Relaxed structures: Fm-3m Pt(111) on P63/mmc Ti3AlC2(0001)

9 cells of Pt(111) on 7 of Ti3AlC2(0001), with [01-1] along [5-4-10]; the film is strained by −2.8% and −2.8% in the plane and +3.9% along its normal. The learned potential PET-MAD placed the film on the substrate, for up to three pairs of terminations. DFT then relaxed up to 6 Å on each side of the interface, with the rest of the substrate held and the rest of the film rigid, and the same atoms of each slab alone.

The interface (Al14C28Pt54Ti42), relaxed in r2SCAN+rVV10:
138
Lattice="-1.5335 7.9681 0 -6.1339 -5.3121 0 0 0 44.8" pbc="T T F"
Al -4.597 -2.658 7.189
Al -6.13 -0.002 7.189
Al -3.063 -0.002 7.189
Al -7.664 2.655 7.189
Al -4.597 2.655 7.189
Al -1.53 2.655 7.189
Al -3.063 5.311 7.189
Ti -6.135 -3.542 9.428
Ti -4.602 -0.886 9.428
Ti -1.535 -0.886 9.428
Ti -6.135 1.77 9.428
Ti -3.068 1.77 9.428
Ti -4.602 4.426 9.428
Ti -1.535 4.426 9.428
C -6.135 -1.772 10.517
C -3.068 -1.772 10.517
C -4.601 0.884 10.517
C -1.534 0.884 10.517
C -6.135 3.54 10.517
C -3.068 3.54 10.517
C -1.534 6.196 10.517
Ti -4.602 -2.656 11.797
Ti -6.136 0 11.797
Ti -3.069 0 11.797
Ti -0.002 0 11.797
Ti -4.602 2.656 11.797
Ti -1.535 2.656 11.797
Ti -3.069 5.312 11.797
C -6.134 -3.541 13.086
C -4.6 -0.885 13.086
C -1.533 -0.885 13.086
C -6.134 1.771 13.086
C -3.067 1.771 13.086
C -4.6 4.427 13.086
C -1.533 4.427 13.086
Ti -6.134 -1.771 14.164
Ti -3.067 -1.771 14.164
Ti -4.6 0.885 14.164
Ti -1.533 0.885 14.164
Ti -6.134 3.541 14.164
Ti -3.067 3.541 14.164
Ti -1.533 6.198 14.164
Al -4.6 -2.656 16.445
Al -6.134 0 16.445
Al -3.067 0 16.445
Al 0 0 16.445
Al -4.6 2.656 16.445
Al -1.533 2.656 16.445
Al -3.067 5.312 16.445
Ti -6.134 -1.771 18.725
Ti -3.067 -1.771 18.725
Ti -4.6 0.885 18.725
Ti -1.533 0.885 18.725
Ti -6.134 3.541 18.725
Ti -3.067 3.541 18.725
Ti -1.533 6.198 18.725
C -6.131 -3.544 19.8
C -4.598 -0.886 19.804
C -1.532 -0.892 19.804
C -6.132 1.766 19.801
C -3.062 1.768 19.805
C -4.596 4.422 19.802
C -1.531 4.423 19.806
Ti -4.599 -2.657 21.09
Ti -6.132 0.002 21.09
Ti -3.067 -0.005 21.079
Ti -4.595 2.649 21.09
Ti -1.527 2.649 21.091
Ti -3.072 5.304 21.093
Ti -1.538 7.963 21.091
C -6.136 3.539 22.346
C -6.135 -1.767 22.388
C -3.088 -1.791 22.381
C -4.603 0.905 22.38
C -1.513 0.869 22.376
C -3.053 3.537 22.401
C -1.542 6.19 22.396
Ti -6.099 -3.542 23.473
Ti -4.587 -0.852 23.472
Ti -1.585 -0.904 23.472
Ti -3.031 1.73 23.473
Ti -6.155 1.792 23.472
Ti -4.614 4.373 23.478
Ti -1.519 4.424 23.471
Pt -3.132 -0.029 25.593
Pt -5.202 -1.859 25.712
Pt -5.685 0.777 25.705
Pt -1.164 1.755 25.696
Pt -3.713 2.653 25.716
Pt -6.212 3.515 25.655
Pt -4.119 5.331 25.733
Pt -2.054 7.065 25.735
Pt -1.621 4.386 25.927
Pt -3.66 -1.505 28.124
Pt -1.611 0.26 28.121
Pt -4.167 1.141 28.118
Pt -5.71 -3.296 28.155
Pt -6.201 -0.636 28.198
Pt -6.705 2.031 28.162
Pt -2.145 2.902 28.195
Pt -4.691 3.813 28.157
Pt -2.635 5.591 28.206
Pt -6.209 -4.752 30.529
Pt -4.168 -2.972 30.524
Pt -6.72 -2.097 30.537
Pt -2.124 -1.201 30.519
Pt -4.672 -0.316 30.516
Pt -7.225 0.569 30.541
Pt -2.631 1.445 30.518
Pt -5.179 2.34 30.525
Pt -3.144 4.109 30.539
Pt -5.201 -1.852 32.869
Pt -3.156 -0.082 32.869
Pt -5.712 0.804 32.869
Pt -1.111 1.689 32.869
Pt -3.667 2.575 32.869
Pt -6.223 3.46 32.869
Pt -1.622 4.345 32.869
Pt -4.178 5.231 32.869
Pt -2.134 7.001 32.869
Pt -5.71 -3.328 35.214
Pt -3.666 -1.557 35.214
Pt -6.222 -0.672 35.214
Pt -1.621 0.213 35.214
Pt -4.177 1.099 35.214
Pt -6.733 1.984 35.214
Pt -2.132 2.869 35.214
Pt -4.688 3.755 35.214
Pt -2.643 5.525 35.214
Pt -6.224 -4.803 37.603
Pt -4.179 -3.032 37.603
Pt -6.735 -2.147 37.603
Pt -2.135 -1.262 37.603
Pt -4.69 -0.376 37.603
Pt -7.246 0.509 37.603
Pt -2.646 1.395 37.603
Pt -5.202 2.28 37.603
Pt -3.157 4.051 37.603

The strained slab of Fm-3m Pt(111) alone (Pt54), relaxed in r2SCAN+rVV10:
54
Lattice="-1.5335 7.9681 0 -6.1339 -5.3121 0 0 0 25.6" pbc="T T F"
Pt -4.346 -3.518 6.877
Pt -2.302 -1.747 6.877
Pt -4.857 -0.862 6.877
Pt -0.257 0.023 6.877
Pt -2.813 0.909 6.877
Pt -5.368 1.794 6.877
Pt -0.768 2.68 6.877
Pt -3.324 3.565 6.877
Pt -1.279 5.336 6.877
Pt -5.477 -2.649 9.263
Pt -3.432 -0.878 9.263
Pt -5.988 0.007 9.263
Pt -1.387 0.892 9.263
Pt -3.943 1.778 9.263
Pt -6.499 2.663 9.263
Pt -1.899 3.548 9.263
Pt -4.454 4.434 9.263
Pt -2.41 6.205 9.263
Pt -6.125 -4.522 11.62
Pt -4.081 -2.752 11.62
Pt -6.637 -1.866 11.62
Pt -2.036 -0.981 11.62
Pt -4.592 -0.095 11.62
Pt -7.148 0.79 11.62
Pt -2.547 1.675 11.62
Pt -5.103 2.561 11.62
Pt -3.059 4.331 11.62
Pt -5.181 -1.797 13.968
Pt -3.136 -0.026 13.968
Pt -5.692 0.859 13.968
Pt -1.092 1.745 13.968
Pt -3.648 2.63 13.968
Pt -6.203 3.515 13.968
Pt -1.603 4.401 13.968
Pt -4.159 5.286 13.968
Pt -2.114 7.057 13.968
Pt -5.691 -3.272 16.313
Pt -3.646 -1.502 16.313
Pt -6.202 -0.616 16.313
Pt -1.602 0.269 16.313
Pt -4.157 1.154 16.313
Pt -6.713 2.04 16.313
Pt -2.113 2.925 16.313
Pt -4.669 3.81 16.313
Pt -2.624 5.581 16.313
Pt -6.204 -4.747 18.702
Pt -4.16 -2.977 18.702
Pt -6.716 -2.091 18.702
Pt -2.115 -1.206 18.702
Pt -4.671 -0.321 18.702
Pt -7.227 0.565 18.702
Pt -2.626 1.45 18.702
Pt -5.182 2.335 18.702
Pt -3.138 4.106 18.702

The interface (Al14C28Pt54Ti42), relaxed in r2SCAN+rVV10:
138
Lattice="-1.5335 7.9681 0 -6.1339 -5.3121 0 0 0 44.8" pbc="T T F"
Ti -6.135 -1.77 7.285
Ti -3.068 -1.77 7.285
Ti -4.602 0.886 7.285
Ti -1.535 0.886 7.285
Ti -6.135 3.542 7.285
Ti -3.068 3.542 7.285
Ti -1.535 6.199 7.285
C -6.134 -3.541 8.325
C -4.6 -0.885 8.325
C -1.534 -0.885 8.325
C -6.134 1.771 8.325
C -3.067 1.771 8.325
C -4.6 4.427 8.325
C -1.534 4.427 8.325
Ti -4.602 -2.655 9.643
Ti -6.136 0.001 9.643
Ti -3.069 0.001 9.643
Ti -0.002 0.001 9.643
Ti -4.602 2.657 9.643
Ti -1.535 2.657 9.643
Ti -3.069 5.314 9.643
C -6.133 -1.77 10.921
C -3.066 -1.771 10.921
C -4.599 0.886 10.921
C -1.532 0.886 10.921
C -6.133 3.542 10.921
C -3.066 3.542 10.921
C -1.532 6.198 10.921
Ti -6.134 -3.541 11.993
Ti -4.6 -0.885 11.993
Ti -1.533 -0.885 11.993
Ti -6.134 1.771 11.993
Ti -3.067 1.771 11.993
Ti -4.6 4.427 11.993
Ti -1.533 4.427 11.993
Al -4.6 -2.656 14.274
Al -6.134 0 14.274
Al -3.067 0 14.274
Al 0 0 14.274
Al -4.6 2.656 14.274
Al -1.533 2.656 14.274
Al -3.067 5.312 14.274
Ti -6.134 -3.541 16.554
Ti -4.6 -0.885 16.554
Ti -1.533 -0.885 16.554
Ti -6.134 1.771 16.554
Ti -3.067 1.771 16.554
Ti -4.6 4.427 16.554
Ti -1.533 4.427 16.554
C -6.134 -1.771 17.633
C -3.067 -1.771 17.633
C -4.6 0.885 17.633
C -1.533 0.885 17.633
C -6.134 3.541 17.633
C -3.067 3.541 17.633
C -1.533 6.198 17.633
Ti -4.6 -2.653 18.918
Ti -6.136 0.004 18.921
Ti -3.065 0.001 18.917
Ti -7.662 2.658 18.919
Ti -4.6 2.653 18.919
Ti -1.532 2.657 18.919
Ti -3.066 5.312 18.918
C -6.121 -3.535 20.214
C -4.601 -0.885 20.204
C -1.533 -0.885 20.204
C -6.132 1.771 20.229
C -3.068 1.759 20.215
C -4.599 4.429 20.204
C -1.543 4.435 20.215
Ti -3.066 -1.763 21.275
Ti -6.14 -1.749 21.277
Ti -4.596 0.866 21.286
Ti -1.513 0.886 21.273
Ti -3.079 3.532 21.275
Ti -6.114 3.561 21.282
Ti -1.555 6.212 21.286
Al -1.56 2.626 23.475
Al -5.956 -5.1 23.615
Al -4.702 -2.303 23.593
Al -2.709 -0.075 23.578
Al -6.398 0.042 23.615
Al -4.52 2.441 23.615
Al -3.289 5.06 23.588
Pt -3.039 -1.745 25.49
Pt -6.115 1.796 25.518
Pt -3.58 0.959 25.632
Pt -1.968 5.34 25.64
Pt -5.103 -3.558 25.666
Pt -5.565 -0.898 25.707
Pt -1.05 0.034 25.714
Pt -4.035 3.61 25.719
Pt -1.497 2.689 25.864
Pt -4.042 -0.553 28.075
Pt -6.601 0.341 28.091
Pt -4.57 2.106 28.09
Pt -7.12 2.979 28.099
Pt -5.074 4.772 28.085
Pt -3.036 6.521 28.077
Pt -6.082 -2.323 28.166
Pt -2.018 1.207 28.164
Pt -2.52 3.892 28.166
Pt -4.545 -2.033 30.478
Pt -2.508 -0.272 30.475
Pt -5.061 0.623 30.466
Pt -0.459 1.499 30.492
Pt -3.023 2.389 30.491
Pt -5.576 3.277 30.465
Pt -0.969 4.165 30.495
Pt -3.531 5.051 30.48
Pt -1.484 6.815 30.469
Pt -5.073 -3.589 32.825
Pt -3.029 -1.818 32.825
Pt -5.584 -0.933 32.825
Pt -0.984 -0.047 32.825
Pt -3.54 0.838 32.825
Pt -6.096 1.723 32.825
Pt -1.495 2.609 32.825
Pt -4.051 3.494 32.825
Pt -2.006 5.265 32.825
Pt -6.094 -2.408 35.17
Pt -4.05 -0.638 35.17
Pt -6.605 0.248 35.17
Pt -2.005 1.133 35.17
Pt -4.561 2.018 35.17
Pt -7.116 2.904 35.17
Pt -2.516 3.789 35.17
Pt -5.072 4.674 35.17
Pt -3.027 6.445 35.17
Pt -4.563 -2.113 37.558
Pt -2.519 -0.342 37.558
Pt -5.074 0.543 37.558
Pt -0.474 1.429 37.558
Pt -3.03 2.314 37.558
Pt -5.585 3.2 37.558
Pt -0.985 4.085 37.558
Pt -3.541 4.97 37.558
Pt -1.496 6.741 37.558
